Relaxed structures: Fm-3m Al(111) on Pnma Fe3C(010)

13 cells of Al(111) on 4 of Fe3C(010), with [13-4] along [100]; the film is strained by +3.4% and +1.9% in the plane and −1.9% along its normal. The learned potential PET-MAD placed the film on the substrate, for up to three pairs of terminations. DFT then relaxed up to 6 Å on each side of the interface, with the rest of the substrate held and the rest of the film rigid, and the same atoms of each slab alone.

The interface (Al78C32Fe96), relaxed in r2SCAN+rVV10:
206
Lattice="0 10.3359 0 -9.0766 -5.1679 0 0 0 38.4" pbc="T T F"
Fe -6.068 -2.782 6.724
C -8.793 -1.937 6.724
C -4.255 -1.937 6.724
Fe -5.278 -0.198 6.724
Fe -0.74 -0.198 6.724
C -7.091 0.647 6.724
C -2.552 0.647 6.724
Fe -6.068 2.386 6.724
Fe -1.529 2.386 6.724
C -8.793 3.231 6.724
C -4.255 3.231 6.724
Fe -5.278 4.97 6.724
Fe -0.74 4.97 6.724
C -7.091 5.815 6.724
C -2.552 5.815 6.724
Fe -1.529 7.554 6.724
Fe -8.339 -3.489 7.954
Fe -7.545 -0.905 7.954
Fe -3.007 -0.905 7.954
Fe -8.339 1.679 7.954
Fe -3.801 1.679 7.954
Fe -7.545 4.263 7.954
Fe -3.007 4.263 7.954
Fe -3.801 6.847 7.954
Fe -5.276 -1.679 8.754
Fe -6.07 0.905 8.754
Fe -1.532 0.905 8.754
Fe -5.276 3.489 8.754
Fe -0.738 3.489 8.754
Fe -6.07 6.073 8.754
Fe -1.532 6.073 8.754
Fe -0.738 8.657 8.754
Fe -7.547 -2.386 9.984
C -6.524 -0.647 9.984
C -1.986 -0.647 9.984
Fe -8.337 0.198 9.984
Fe -3.798 0.198 9.984
C -4.822 1.937 9.984
C -0.283 1.937 9.984
Fe -7.547 2.782 9.984
Fe -3.009 2.782 9.984
C -6.524 4.521 9.984
C -1.986 4.521 9.984
Fe -8.337 5.366 9.984
Fe -3.798 5.366 9.984
C -4.822 7.105 9.984
C -0.283 7.105 9.984
Fe -3.009 7.95 9.984
Fe -5.276 -1.679 11.214
Fe -6.07 0.905 11.214
Fe -1.532 0.905 11.214
Fe -5.276 3.489 11.214
Fe -0.738 3.489 11.214
Fe -6.07 6.073 11.214
Fe -1.532 6.073 11.214
Fe -0.738 8.657 11.214
Fe -8.339 -3.489 12.014
Fe -7.545 -0.905 12.014
Fe -3.007 -0.905 12.014
Fe -8.339 1.679 12.014
Fe -3.801 1.679 12.014
Fe -7.545 4.263 12.014
Fe -3.007 4.263 12.014
Fe -3.801 6.847 12.014
Fe -6.068 -2.782 13.244
C -8.793 -1.937 13.244
C -4.255 -1.937 13.244
Fe -5.278 -0.198 13.244
Fe -0.74 -0.198 13.244
C -7.091 0.647 13.244
C -2.552 0.647 13.244
Fe -6.068 2.386 13.244
Fe -1.529 2.386 13.244
C -8.793 3.231 13.244
C -4.255 3.231 13.244
Fe -5.278 4.97 13.244
Fe -0.74 4.97 13.244
C -7.091 5.815 13.244
C -2.552 5.815 13.244
Fe -1.529 7.554 13.244
Fe -8.331 -3.485 14.484
Fe -7.549 -0.899 14.485
Fe -3.002 -0.912 14.472
Fe -8.334 1.679 14.483
Fe -3.801 1.678 14.465
Fe -7.553 4.269 14.481
Fe -3.009 4.268 14.472
Fe -3.802 6.847 14.48
Fe -5.274 -1.668 15.279
Fe -6.071 0.911 15.287
Fe -1.525 0.918 15.272
Fe -5.276 3.503 15.257
Fe -0.731 3.5 15.275
Fe -6.07 6.089 15.293
Fe -1.535 6.083 15.267
Fe -0.733 8.666 15.286
C -6.54 -0.652 16.49
C -1.985 -0.64 16.473
Fe -3.78 0.214 16.493
C -4.815 1.928 16.494
C -0.272 1.929 16.502
Fe -7.566 2.776 16.534
Fe -3.025 2.769 16.493
C -6.541 4.514 16.481
C -2.009 4.505 16.462
Fe -8.318 5.382 16.534
Fe -3.802 5.357 16.523
C -4.814 7.101 16.519
C -0.295 7.095 16.512
Fe -3.016 7.955 16.523
Fe -7.56 -2.373 16.555
Fe -8.314 0.207 16.553
Fe -5.29 3.49 17.643
Fe -5.273 -1.652 17.693
Fe -6.003 0.874 17.725
Fe -1.511 0.899 17.7
Fe -0.751 3.492 17.683
Fe -1.556 6.036 17.669
Fe -6.058 6.053 17.733
Fe -0.746 8.676 17.709
Fe -3.046 -0.858 18.503
Fe -7.478 4.21 18.537
Fe -8.425 -3.478 18.609
Fe -7.453 -0.93 18.628
Fe -8.453 1.64 18.562
Fe -3.827 1.716 18.622
Fe -2.938 4.128 18.554
Fe -3.866 6.834 18.57
Al -5.993 -2.719 19.748
Al -6.07 2.417 19.713
Al -1.715 7.527 19.652
Al -1.585 2.347 19.774
Al -5.011 4.951 19.776
Al -0.847 4.957 19.773
Al -5.033 -0.165 19.907
Al -0.942 -0.164 19.875
Al -8.456 3.076 20.644
Al -7.458 5.578 20.573
Al -7.58 0.488 20.688
Al -8.307 -2.202 20.869
Al -3.771 2.876 21.04
Al -3.745 7.047 21.144
Al -1.248 5.931 22.338
Al -1.718 8.559 22.341
Al -2.482 0.817 22.445
Al -6.155 3.899 22.39
Al -5.355 1.226 22.481
Al -1.366 3.287 22.514
Al -6.218 -3.487 22.574
Al -4.458 -1.267 22.633
Al -3.8 4.978 22.687
Al -8.728 5.029 22.78
Al -7.29 -0.847 22.877
Al -7.981 1.987 22.896
Al -8.155 -3.886 24.947
Al -6.06 -1.898 24.947
Al -8.853 -1.103 24.947
Al -3.965 0.09 24.947
Al -6.758 0.885 24.947
Al -1.871 2.077 24.947
Al -4.664 2.873 24.947
Al -7.456 3.667 24.947
Al -2.569 4.86 24.947
Al -5.362 5.655 24.947
Al -0.474 6.848 24.947
Al -3.267 7.643 24.947
Al -1.173 9.63 24.947
Al -7.689 -2.295 27.199
Al -2.802 -1.103 27.199
Al -5.594 -0.308 27.199
Al -8.387 0.487 27.199
Al -0.707 0.885 27.199
Al -3.5 1.68 27.199
Al -6.293 2.475 27.199
Al -1.405 3.667 27.199
Al -4.198 4.463 27.199
Al -6.991 5.258 27.199
Al -2.103 6.45 27.199
Al -4.896 7.245 27.199
Al -0.009 8.438 27.199
Al -6.518 -3.484 29.447
Al -4.423 -1.496 29.447
Al -7.216 -0.701 29.447
Al -2.329 0.491 29.447
Al -5.121 1.286 29.447
Al -7.914 2.081 29.447
Al -0.234 2.479 29.447
Al -3.027 3.274 29.447
Al -5.82 4.069 29.447
Al -8.613 4.864 29.447
Al -0.932 5.262 29.447
Al -3.725 6.057 29.447
Al -1.63 8.044 29.447
Al -8.15 -3.879 31.728
Al -6.056 -1.891 31.728
Al -8.848 -1.096 31.728
Al -3.961 0.096 31.728
Al -6.754 0.891 31.728
Al -1.867 2.084 31.728
Al -4.659 2.879 31.728
Al -7.452 3.674 31.728
Al -2.565 4.867 31.728
Al -5.357 5.662 31.728
Al -0.47 6.854 31.728
Al -3.263 7.649 31.728
Al -1.168 9.637 31.728

The strained slab of Fm-3m Al(111) alone (Al78), relaxed in r2SCAN+rVV10:
78
Lattice="0 10.3359 0 -9.0766 -5.1679 0 0 0 25.6" pbc="T T F"
Al -7.625 -2.267 7.117
Al -2.738 -1.075 7.117
Al -5.531 -0.28 7.117
Al -8.324 0.515 7.117
Al -0.643 0.913 7.117
Al -3.436 1.708 7.117
Al -6.229 2.503 7.117
Al -9.022 3.298 7.117
Al -1.342 3.696 7.117
Al -4.134 4.491 7.117
Al -6.927 5.286 7.117
Al -2.04 6.478 7.117
Al -4.833 7.273 7.117
Al -6.458 -3.457 9.431
Al -4.363 -1.469 9.431
Al -7.156 -0.674 9.431
Al -2.268 0.518 9.431
Al -5.061 1.313 9.431
Al -7.854 2.109 9.431
Al -0.174 2.506 9.431
Al -2.967 3.301 9.431
Al -5.759 4.096 9.431
Al -8.552 4.891 9.431
Al -0.872 5.289 9.431
Al -3.665 6.084 9.431
Al -1.57 8.071 9.431
Al -8.091 -3.849 11.674
Al -5.997 -1.861 11.674
Al -8.79 -1.066 11.674
Al -3.902 0.126 11.674
Al -6.695 0.921 11.674
Al -1.808 2.114 11.674
Al -4.6 2.909 11.674
Al -7.393 3.704 11.674
Al -2.506 4.896 11.674
Al -5.299 5.692 11.674
Al -0.411 6.884 11.674
Al -3.204 7.679 11.674
Al -1.109 9.667 11.674
Al -7.626 -2.259 13.926
Al -2.739 -1.067 13.926
Al -5.531 -0.271 13.926
Al -8.324 0.524 13.926
Al -0.644 0.921 13.926
Al -3.437 1.716 13.926
Al -6.229 2.511 13.926
Al -9.022 3.306 13.926
Al -1.342 3.704 13.926
Al -4.135 4.499 13.926
Al -6.928 5.294 13.926
Al -2.04 6.487 13.926
Al -4.833 7.282 13.926
Al -6.455 -3.448 16.174
Al -4.36 -1.46 16.174
Al -7.153 -0.665 16.174
Al -2.265 0.528 16.174
Al -5.058 1.323 16.174
Al -7.851 2.118 16.174
Al -0.171 2.515 16.174
Al -2.964 3.31 16.174
Al -5.756 4.105 16.174
Al -8.549 4.9 16.174
Al -0.869 5.298 16.174
Al -3.662 6.093 16.174
Al -1.567 8.081 16.174
Al -8.087 -3.843 18.455
Al -5.992 -1.855 18.455
Al -8.785 -1.06 18.455
Al -3.898 0.133 18.455
Al -6.691 0.928 18.455
Al -1.803 2.12 18.455
Al -4.596 2.915 18.455
Al -7.389 3.71 18.455
Al -2.502 4.903 18.455
Al -5.294 5.698 18.455
Al -0.407 6.891 18.455
Al -3.2 7.686 18.455
Al -1.105 9.674 18.455

The interface (Al78C32Fe96), relaxed in r2SCAN+rVV10:
206
Lattice="0 10.3359 0 -9.0766 -5.1679 0 0 0 40.32" pbc="T T F"
Fe -8.339 -3.489 7.428
Fe -7.545 -0.905 7.428
Fe -3.007 -0.905 7.428
Fe -8.339 1.679 7.428
Fe -3.801 1.679 7.428
Fe -7.545 4.263 7.428
Fe -3.007 4.263 7.428
Fe -3.801 6.847 7.428
Fe -6.068 -2.782 8.658
C -8.793 -1.937 8.658
C -4.255 -1.937 8.658
Fe -5.278 -0.198 8.658
Fe -0.74 -0.198 8.658
C -7.091 0.647 8.658
C -2.552 0.647 8.658
Fe -6.068 2.386 8.658
Fe -1.529 2.386 8.658
C -8.793 3.231 8.658
C -4.255 3.231 8.658
Fe -5.278 4.97 8.658
Fe -0.74 4.97 8.658
C -7.091 5.815 8.658
C -2.552 5.815 8.658
Fe -1.529 7.554 8.658
Fe -8.339 -3.489 9.888
Fe -7.545 -0.905 9.888
Fe -3.007 -0.905 9.888
Fe -8.339 1.679 9.888
Fe -3.801 1.679 9.888
Fe -7.545 4.263 9.888
Fe -3.007 4.263 9.888
Fe -3.801 6.847 9.888
Fe -5.276 -1.679 10.688
Fe -6.07 0.905 10.688
Fe -1.532 0.905 10.688
Fe -5.276 3.489 10.688
Fe -0.738 3.489 10.688
Fe -6.07 6.073 10.688
Fe -1.532 6.073 10.688
Fe -0.738 8.657 10.688
Fe -7.547 -2.386 11.918
C -6.524 -0.647 11.918
C -1.986 -0.647 11.918
Fe -8.337 0.198 11.918
Fe -3.798 0.198 11.918
C -4.822 1.937 11.918
C -0.283 1.937 11.918
Fe -7.547 2.782 11.918
Fe -3.009 2.782 11.918
C -6.524 4.521 11.918
C -1.986 4.521 11.918
Fe -8.337 5.366 11.918
Fe -3.798 5.366 11.918
C -4.822 7.105 11.918
C -0.283 7.105 11.918
Fe -3.009 7.95 11.918
Fe -5.276 -1.679 13.148
Fe -6.07 0.905 13.148
Fe -1.532 0.905 13.148
Fe -5.276 3.489 13.148
Fe -0.738 3.489 13.148
Fe -6.07 6.073 13.148
Fe -1.532 6.073 13.148
Fe -0.738 8.657 13.148
Fe -8.339 -3.489 13.947
Fe -7.545 -0.905 13.947
Fe -3.007 -0.905 13.947
Fe -8.339 1.679 13.947
Fe -3.801 1.679 13.947
Fe -7.545 4.263 13.947
Fe -3.007 4.263 13.947
Fe -3.801 6.847 13.947
Fe -0.738 4.968 15.142
Fe -6.069 -2.773 15.156
C -8.784 -1.934 15.178
C -4.263 -1.933 15.169
Fe -5.285 -0.194 15.175
Fe -0.753 -0.198 15.173
C -2.553 0.649 15.181
C -7.089 0.655 15.179
Fe -6.07 2.393 15.175
Fe -1.52 2.381 15.161
C -8.8 3.234 15.177
C -4.261 3.237 15.17
Fe -5.28 4.974 15.162
C -7.088 5.823 15.176
C -2.543 5.818 15.172
Fe -1.527 7.558 15.162
Fe -8.321 -3.469 16.436
Fe -7.564 -0.869 16.443
Fe -3.029 -0.896 16.436
Fe -8.332 1.681 16.416
Fe -3.796 1.692 16.412
Fe -7.565 4.287 16.404
Fe -3.025 4.273 16.419
Fe -3.787 6.865 16.419
Fe -0.703 3.498 17.141
Fe -5.276 -1.674 17.177
Fe -6.068 0.912 17.196
Fe -1.559 0.908 17.189
Fe -5.261 3.501 17.189
Fe -6.086 6.083 17.159
Fe -1.541 6.078 17.155
Fe -0.732 8.662 17.181
C -4.781 1.933 18.331
C -6.54 4.519 18.331
C -2.019 4.482 18.323
C -0.239 7.072 18.348
C -1.988 -0.69 18.404
C -6.521 -0.649 18.376
C -0.267 1.893 18.36
Fe -7.531 2.811 18.426
C -4.806 7.078 18.364
Fe -3.005 2.771 18.491
Fe -3.781 5.344 18.545
Fe -3.023 7.91 18.547
Fe -7.58 -2.374 18.631
Fe -8.271 0.198 18.634
Fe -3.78 0.181 18.553
Fe -8.339 5.349 18.55
Fe -0.817 3.402 19.477
Fe -1.456 5.977 19.518
Fe -6.127 6.053 19.523
Fe -5.294 -1.681 19.555
Fe -1.45 0.821 19.616
Fe -6.039 0.972 19.615
Fe -5.205 3.541 19.616
Fe -0.798 8.539 19.58
Al -2.88 -1.013 20.749
Al -3.539 1.624 20.683
Al -8.111 2.05 20.717
Al -4.03 6.775 20.73
Al -2.85 4.272 20.88
Al -8.768 4.94 21.101
Al -8.805 -0.462 21.175
Al -7.043 -2.686 21.27
Al -5.371 -0.374 21.615
Al -0.979 2.213 21.591
Al -1.534 7.107 21.636
Al -6.035 5.063 21.689
Al -5.752 2.396 21.767
Al -3.703 -1.572 23.53
Al -3.224 5.955 23.532
Al -2.47 3.248 23.623
Al -1.697 0.483 23.71
Al -7.976 4.826 23.714
Al -0.404 5.273 23.726
Al -8.633 -2.728 23.768
Al -6.716 -0.764 23.792
Al -4.462 1.172 23.753
Al -7.417 1.998 23.769
Al -5.86 6.857 23.755
Al -5.198 3.96 23.894
Al -0.984 8.11 23.895
Al -7.554 -3.929 26.017
Al -5.459 -1.942 26.017
Al -8.252 -1.147 26.017
Al -3.365 0.046 26.017
Al -6.157 0.841 26.017
Al -8.95 1.636 26.017
Al -1.27 2.034 26.017
Al -4.063 2.829 26.017
Al -6.856 3.624 26.017
Al -1.968 4.816 26.017
Al -4.761 5.611 26.017
Al -2.666 7.599 26.017
Al -0.572 9.587 26.017
Al -7.088 -2.339 28.269
Al -2.201 -1.147 28.269
Al -4.994 -0.351 28.269
Al -7.786 0.444 28.269
Al -0.106 0.841 28.269
Al -2.899 1.636 28.269
Al -5.692 2.431 28.269
Al -8.485 3.226 28.269
Al -0.804 3.624 28.269
Al -3.597 4.419 28.269
Al -6.39 5.214 28.269
Al -1.503 6.407 28.269
Al -4.295 7.202 28.269
Al -8.71 -2.733 30.517
Al -3.822 -1.54 30.517
Al -6.615 -0.745 30.517
Al -1.728 0.448 30.517
Al -4.521 1.243 30.517
Al -7.314 2.038 30.517
Al -2.426 3.23 30.517
Al -5.219 4.025 30.517
Al -8.012 4.82 30.517
Al -0.332 5.218 30.517
Al -3.124 6.013 30.517
Al -5.917 6.808 30.517
Al -1.03 8.001 30.517
Al -7.55 -3.923 32.798
Al -5.455 -1.935 32.798
Al -8.248 -1.14 32.798
Al -3.36 0.053 32.798
Al -6.153 0.848 32.798
Al -8.946 1.643 32.798
Al -1.266 2.04 32.798
Al -4.059 2.835 32.798
Al -6.851 3.63 32.798
Al -1.964 4.823 32.798
Al -4.757 5.618 32.798
Al -2.662 7.606 32.798
Al -0.568 9.593 32.798

The interface (Al78C32Fe96), relaxed in r2SCAN+rVV10:
206
Lattice="0 10.3359 0 -9.0766 -5.1679 0 0 0 38.4" pbc="T T F"
Fe -5.276 -1.679 6.657
Fe -6.07 0.905 6.657
Fe -1.532 0.905 6.657
Fe -5.276 3.489 6.657
Fe -0.738 3.489 6.657
Fe -6.07 6.073 6.657
Fe -1.532 6.073 6.657
Fe -0.738 8.657 6.657
Fe -8.339 -3.489 7.456
Fe -7.545 -0.905 7.456
Fe -3.007 -0.905 7.456
Fe -8.339 1.679 7.456
Fe -3.801 1.679 7.456
Fe -7.545 4.263 7.456
Fe -3.007 4.263 7.456
Fe -3.801 6.847 7.456
Fe -6.068 -2.782 8.686
C -8.793 -1.937 8.686
C -4.255 -1.937 8.686
Fe -5.278 -0.198 8.686
Fe -0.74 -0.198 8.686
C -7.091 0.647 8.686
C -2.552 0.647 8.686
Fe -6.068 2.386 8.686
Fe -1.529 2.386 8.686
C -8.793 3.231 8.686
C -4.255 3.231 8.686
Fe -5.278 4.97 8.686
Fe -0.74 4.97 8.686
C -7.091 5.815 8.686
C -2.552 5.815 8.686
Fe -1.529 7.554 8.686
Fe -8.339 -3.489 9.916
Fe -7.545 -0.905 9.916
Fe -3.007 -0.905 9.916
Fe -8.339 1.679 9.916
Fe -3.801 1.679 9.916
Fe -7.545 4.263 9.916
Fe -3.007 4.263 9.916
Fe -3.801 6.847 9.916
Fe -5.276 -1.679 10.716
Fe -6.07 0.905 10.716
Fe -1.532 0.905 10.716
Fe -5.276 3.489 10.716
Fe -0.738 3.489 10.716
Fe -6.07 6.073 10.716
Fe -1.532 6.073 10.716
Fe -0.738 8.657 10.716
Fe -7.547 -2.386 11.946
C -6.524 -0.647 11.946
C -1.986 -0.647 11.946
Fe -8.337 0.198 11.946
Fe -3.798 0.198 11.946
C -4.822 1.937 11.946
C -0.283 1.937 11.946
Fe -7.547 2.782 11.946
Fe -3.009 2.782 11.946
C -6.524 4.521 11.946
C -1.986 4.521 11.946
Fe -8.337 5.366 11.946
Fe -3.798 5.366 11.946
C -4.822 7.105 11.946
C -0.283 7.105 11.946
Fe -3.009 7.95 11.946
Fe -5.276 -1.679 13.176
Fe -6.07 0.905 13.176
Fe -1.532 0.905 13.176
Fe -5.276 3.489 13.176
Fe -0.738 3.489 13.176
Fe -6.07 6.073 13.176
Fe -1.532 6.073 13.176
Fe -0.738 8.657 13.176
Fe -2.994 4.253 13.943
Fe -8.34 -3.495 13.971
Fe -7.533 -0.904 13.967
Fe -2.984 -0.909 13.963
Fe -8.358 1.675 13.963
Fe -3.802 1.681 13.976
Fe -7.545 4.271 13.982
Fe -3.798 6.858 13.969
C -8.818 -1.934 15.169
C -4.222 -1.933 15.19
Fe -5.252 -0.198 15.228
C -2.558 0.64 15.164
C -7.055 0.651 15.161
Fe -6.044 2.389 15.205
Fe -1.54 2.376 15.219
C -8.8 3.249 15.175
C -4.247 3.225 15.193
Fe -5.278 4.974 15.213
Fe -0.743 4.998 15.22
C -7.066 5.819 15.193
C -2.534 5.838 15.154
Fe -6.036 -2.764 15.257
Fe -0.734 -0.181 15.299
Fe -1.532 7.591 15.284
Fe -3.024 4.307 16.332
Fe -8.309 -3.493 16.404
Fe -7.598 -0.886 16.376
Fe -3.037 -0.864 16.405
Fe -8.296 1.696 16.366
Fe -7.55 4.245 16.445
Fe -3.76 6.865 16.427
Fe -3.753 1.679 16.451
Fe -6.085 0.901 17.207
Fe -0.727 3.444 17.214
Fe -5.258 3.499 17.224
Fe -6.031 6.078 17.255
Fe -1.475 6.061 17.334
Fe -5.245 -1.652 17.351
Fe -1.522 0.916 17.396
Fe -0.699 8.627 17.43
C -6.72 -0.684 18.122
C -2.143 4.434 18.052
C -0.015 6.992 18.135
C -2.157 -0.71 18.163
C -4.763 1.876 18.283
C -0.134 1.927 18.3
Fe -7.437 -2.438 18.447
C -6.536 4.461 18.386
Fe -8.288 5.366 18.455
Fe -3.771 5.417 18.534
C -4.773 7.108 18.481
Fe -2.98 7.946 18.465
Fe -7.463 2.71 18.6
Fe -3.164 2.94 18.587
Fe -8.315 0.188 18.69
Fe -3.681 0.287 18.689
Al -0.871 3.693 19.673
Al -5.838 0.712 19.787
Al -5.391 3.403 19.879
Al -6.091 6.114 19.897
Al -1.637 6.542 19.949
Al -4.721 -1.758 20.125
Al -2.037 -0.957 20.314
Al -8.927 -3.76 20.49
Al -8.356 3.974 20.545
Al -7.414 -1.366 20.628
Al -2.731 1.691 20.605
Al -3.225 4.525 20.737
Al -8.153 1.366 20.766
Al -5.639 -3.115 22.535
Al -0.812 8.22 22.619
Al -3.58 -1.21 22.701
Al -6.336 -0.287 22.734
Al -1.461 0.688 22.739
Al -4.366 1.617 22.718
Al -5.041 4.402 22.683
Al -2.898 6.353 22.735
Al -8.493 -2.381 22.826
Al -7.038 2.499 22.805
Al -2.157 3.453 22.842
Al -7.712 5.275 22.751
Al -0.201 5.462 22.841
Al -7.341 -3.589 25.02
Al -5.247 -1.602 25.02
Al -8.04 -0.806 25.02
Al -3.152 0.386 25.02
Al -5.945 1.181 25.02
Al -8.738 1.976 25.02
Al -1.058 2.374 25.02
Al -3.85 3.169 25.02
Al -6.643 3.964 25.02
Al -1.756 5.157 25.02
Al -4.549 5.952 25.02
Al -2.454 7.939 25.02
Al -0.359 9.927 25.02
Al -8.971 -3.987 27.272
Al -6.876 -1.999 27.272
Al -1.989 -0.806 27.272
Al -4.781 -0.011 27.272
Al -7.574 0.784 27.272
Al -2.687 1.976 27.272
Al -5.48 2.771 27.272
Al -8.273 3.566 27.272
Al -0.592 3.964 27.272
Al -3.385 4.759 27.272
Al -6.178 5.554 27.272
Al -1.29 6.747 27.272
Al -4.083 7.542 27.272
Al -5.705 -3.188 29.52
Al -8.498 -2.393 29.52
Al -3.61 -1.2 29.52
Al -6.403 -0.405 29.52
Al -1.516 0.788 29.52
Al -4.309 1.583 29.52
Al -7.101 2.378 29.52
Al -2.214 3.57 29.52
Al -5.007 4.365 29.52
Al -7.8 5.16 29.52
Al -0.119 5.558 29.52
Al -2.912 6.353 29.52
Al -0.818 8.341 29.52
Al -7.337 -3.583 31.802
Al -5.243 -1.595 31.802
Al -8.036 -0.8 31.802
Al -3.148 0.393 31.802
Al -5.941 1.188 31.802
Al -8.734 1.983 31.802
Al -1.054 2.38 31.802
Al -3.846 3.175 31.802
Al -6.639 3.97 31.802
Al -1.752 5.163 31.802
Al -4.545 5.958 31.802
Al -2.45 7.946 31.802
Al -0.355 9.933 31.802
